Relaxed structures: BaYZn2Ge2

One point defect at a time was put into BaYZn2Ge2: Y vacancy; Ba-on-Y antisite; H interstitial. The perfect cell has 36 atoms. Its lattice was held, and the atoms relaxed.

A neutral Y vacancy in BaYZn2Ge2 (P63/mmc), 36-atom cell, relaxed in r2SCAN:
{"group": "P-31m", "cell": {"a": 7.365, "c": 18.105}, "sites": [["Ba", "2e", 0, 0, 0.2435], ["Ba", "4h", "1/3", "2/3", 0.2431], ["Ge", "6k", 0, 0.3332, 0.6132], ["Ge", "6k", 0, 0.345, 0.8934], ["Y", "1b", 0, 0, 0.5], ["Y", "2c", "1/3", "2/3", 0], ["Y", "2d", "1/3", "2/3", 0.5], ["Zn", "6k", 0, 0.3103, 0.0914], ["Zn", "6k", 0, 0.3334, 0.3934]]}

A neutral Y vacancy in BaYZn2Ge2 (P63/mmc), 36-atom cell, relaxed in PBEsol:
{"group": "P-31m", "cell": {"a": 7.327, "c": 17.697}, "sites": [["Ba", "2e", 0, 0, 0.2401], ["Ba", "4h", "1/3", "2/3", 0.2401], ["Ge", "6k", 0, 0.3332, 0.614], ["Ge", "6k", 0, 0.3486, 0.8953], ["Y", "1b", 0, 0, 0.5], ["Y", "2c", "1/3", "2/3", 0], ["Y", "2d", "1/3", "2/3", 0.5], ["Zn", "6k", 0, 0.2997, 0.0808], ["Zn", "6k", 0, 0.3334, 0.3935]]}

A neutral Ba-on-Y antisite in BaYZn2Ge2 (P63/mmc), 36-atom cell, relaxed in r2SCAN:
{"group": "P-31m", "cell": {"a": 7.365, "c": 18.105}, "sites": [["Ba", "1a", 0, 0, 0], ["Ba", "2e", 0, 0, 0.2526], ["Ba", "4h", "1/3", "2/3", 0.2533], ["Ge", "6k", 0, 0.3332, 0.6098], ["Ge", "6k", 0, 0.3394, 0.883], ["Y", "1b", 0, 0, 0.5], ["Y", "2c", "1/3", "2/3", 0], ["Y", "2d", "1/3", "2/3", 0.5], ["Zn", "6k", 0, 0.3334, 0.3982], ["Zn", "6k", 0, 0.3349, 0.1127]]}

A neutral Ba-on-Y antisite in BaYZn2Ge2 (P63/mmc), 36-atom cell, relaxed in PBEsol:
{"group": "P-31m", "cell": {"a": 7.327, "c": 17.697}, "sites": [["Ba", "1a", 0, 0, 0], ["Ba", "2e", 0, 0, 0.2531], ["Ba", "4h", "1/3", "2/3", 0.2535], ["Ge", "6k", 0, 0.3332, 0.6095], ["Ge", "6k", 0, 0.3392, 0.8831], ["Y", "1b", 0, 0, 0.5], ["Y", "2c", "1/3", "2/3", 0], ["Y", "2d", "1/3", "2/3", 0.5], ["Zn", "6k", 0, 0.3334, 0.3998], ["Zn", "6k", 0, 0.3346, 0.1119]]}

A neutral H interstitial in BaYZn2Ge2 (P63/mmc), 36-atom cell, relaxed in r2SCAN:
{"group": "P31m", "cell": {"a": 7.365, "c": 18.105}, "sites": [["Ba", "3c", 0, 0.6665, 0.749], ["Ba", "3c", 0, 0.6687, 0.2502], ["Ge", "1a", 0, 0, 0.6111], ["Ge", "1a", 0, 0, 0.8879], ["Ge", "2b", "1/3", "2/3", 0.6119], ["Ge", "2b", "1/3", "2/3", 0.8878], ["Ge", "3c", 0, 0.3341, 0.1087], ["Ge", "3c", 0, 0.3383, 0.3962], ["H", "1a", 0, 0, 0.2856], ["Y", "3c", 0, 0.6666, 0.9992], ["Y", "3c", 0, 0.6702, 0.4992], ["Zn", "1a", 0, 0, 0.1051], ["Zn", "1a", 0, 0, 0.3812], ["Zn", "2b", "1/3", "2/3", 0.104], ["Zn", "2b", "1/3", "2/3", 0.3941], ["Zn", "3c", 0, 0.3333, 0.8952], ["Zn", "3c", 0, 0.3338, 0.6015]]}

A neutral H interstitial in BaYZn2Ge2 (P63/mmc), 36-atom cell, relaxed in PBEsol:
{"group": "P31m", "cell": {"a": 7.327, "c": 17.697}, "sites": [["Ba", "3c", 0, 0.6667, 0.7487], ["Ba", "3c", 0, 0.6676, 0.2501], ["Ge", "1a", 0, 0, 0.6118], ["Ge", "1a", 0, 0, 0.8873], ["Ge", "2b", "1/3", "2/3", 0.6127], ["Ge", "2b", "1/3", "2/3", 0.8872], ["Ge", "3c", 0, 0.3338, 0.1077], ["Ge", "3c", 0, 0.3374, 0.3977], ["H", "1a", 0, 0, 0.2842], ["Y", "3c", 0, 0.6672, 0.9992], ["Y", "3c", 0, 0.6707, 0.4993], ["Zn", "1a", 0, 0, 0.1064], ["Zn", "1a", 0, 0, 0.3819], ["Zn", "2b", "1/3", "2/3", 0.1041], ["Zn", "2b", "1/3", "2/3", 0.3935], ["Zn", "3c", 0, 0.3334, 0.8974], ["Zn", "3c", 0, 0.3341, 0.5991]]}
